Relaxed structures: BeHgGeSe4

In BeHgGeSe4, one Ge atom in 5 was replaced by Al, In or Sb. All runs used one cell of 35 atoms, in which the atoms and the lattice relaxed.

Al substituting for Ge in BeHgGeSe4 (I-4), 1 in 5, relaxed in r2SCAN:
{"group": "I-4", "cell": {"a": 12.748, "c": 10.455}, "sites": [["Al", "2b", 0, 0, 0.5], ["Be", "2c", 0, 0.5, 0.25], ["Be", "8g", 0.0982, 0.7975, 0.7521], ["Ge", "8g", 0.0999, 0.3006, 0.0003], ["Hg", "2a", 0, 0, 0], ["Hg", "8g", 0.0987, 0.2948, 0.5021], ["Se", "8g", 0.039, 0.6555, 0.8585], ["Se", "8g", 0.039, 0.1387, 0.6467], ["Se", "8g", 0.0597, 0.1617, 0.1449], ["Se", "8g", 0.062, 0.6422, 0.3541], ["Se", "8g", 0.2383, 0.259, 0.8555]]}

Al substituting for Ge in BeHgGeSe4 (I-4), 1 in 5, relaxed in PBEsol:
{"group": "I-4", "cell": {"a": 12.546, "c": 10.415}, "sites": [["Al", "2b", 0, 0, 0.5], ["Be", "2c", 0, 0.5, 0.25], ["Be", "8g", 0.0982, 0.7975, 0.7521], ["Ge", "8g", 0.1001, 0.3008, 0.9999], ["Hg", "2a", 0, 0, 0], ["Hg", "8g", 0.0985, 0.2947, 0.5018], ["Se", "8g", 0.0393, 0.6519, 0.855], ["Se", "8g", 0.0429, 0.138, 0.6507], ["Se", "8g", 0.0564, 0.1616, 0.1477], ["Se", "8g", 0.0616, 0.6457, 0.3509], ["Se", "8g", 0.2391, 0.2559, 0.8524]]}

In substituting for Ge in BeHgGeSe4 (I-4), 1 in 5, relaxed in r2SCAN:
{"group": "I-4", "cell": {"a": 12.801, "c": 10.513}, "sites": [["Be", "2c", 0, 0.5, 0.25], ["Be", "8g", 0.0948, 0.7932, 0.7566], ["Ge", "8g", 0.1016, 0.3017, 0.0023], ["Hg", "2a", 0, 0, 0], ["Hg", "8g", 0.0958, 0.2961, 0.5003], ["In", "2b", 0, 0, 0.5], ["Se", "8g", 0.0371, 0.6523, 0.863], ["Se", "8g", 0.0467, 0.1466, 0.6593], ["Se", "8g", 0.062, 0.6429, 0.3511], ["Se", "8g", 0.064, 0.1604, 0.1432], ["Se", "8g", 0.2354, 0.7404, 0.642]]}

In substituting for Ge in BeHgGeSe4 (I-4), 1 in 5, relaxed in PBEsol:
{"group": "I-4", "cell": {"a": 12.608, "c": 10.451}, "sites": [["Be", "2c", 0, 0.5, 0.25], ["Be", "8g", 0.0948, 0.7935, 0.7563], ["Ge", "8g", 0.1017, 0.302, 0.0019], ["Hg", "2a", 0, 0, 0], ["Hg", "8g", 0.096, 0.2955, 0.5008], ["In", "2b", 0, 0, 0.5], ["Se", "8g", 0.0374, 0.6489, 0.8591], ["Se", "8g", 0.0504, 0.1455, 0.6631], ["Se", "8g", 0.0607, 0.1603, 0.1463], ["Se", "8g", 0.0613, 0.6463, 0.3484], ["Se", "8g", 0.2385, 0.7411, 0.6453]]}

Sb substituting for Ge in BeHgGeSe4 (I-4), 1 in 5, spin-polarized, relaxed in r2SCAN:
{"group": "I-4", "cell": {"a": 12.863, "c": 10.496}, "sites": [["Be", "2d", 0, 0.5, 0.75], ["Be", "8g", 0.0965, 0.7931, 0.2437], ["Ge", "8g", 0.1016, 0.3013, 0.9976], ["Hg", "2a", 0, 0, 0], ["Hg", "8g", 0.0979, 0.2999, 0.5045], ["Sb", "2b", 0, 0, 0.5], ["Se", "8g", 0.0369, 0.6536, 0.1376], ["Se", "8g", 0.048, 0.1502, 0.339], ["Se", "8g", 0.0625, 0.6419, 0.6486], ["Se", "8g", 0.0646, 0.1602, 0.8571], ["Se", "8g", 0.2359, 0.7391, 0.3572]]}

Sb substituting for Ge in BeHgGeSe4 (I-4), 1 in 5, spin-polarized, relaxed in PBEsol:
{"group": "I-4", "cell": {"a": 12.68, "c": 10.418}, "sites": [["Be", "2c", 0, 0.5, 0.25], ["Be", "8g", 0.097, 0.7936, 0.756], ["Ge", "8g", 0.1011, 0.3011, 0.0022], ["Hg", "2a", 0, 0, 0], ["Hg", "8g", 0.0983, 0.2997, 0.4953], ["Sb", "2b", 0, 0, 0.5], ["Se", "8g", 0.0375, 0.6507, 0.8584], ["Se", "8g", 0.0511, 0.1499, 0.6636], ["Se", "8g", 0.0611, 0.1597, 0.1464], ["Se", "8g", 0.0623, 0.6448, 0.3486], ["Se", "8g", 0.2389, 0.2602, 0.8533]]}
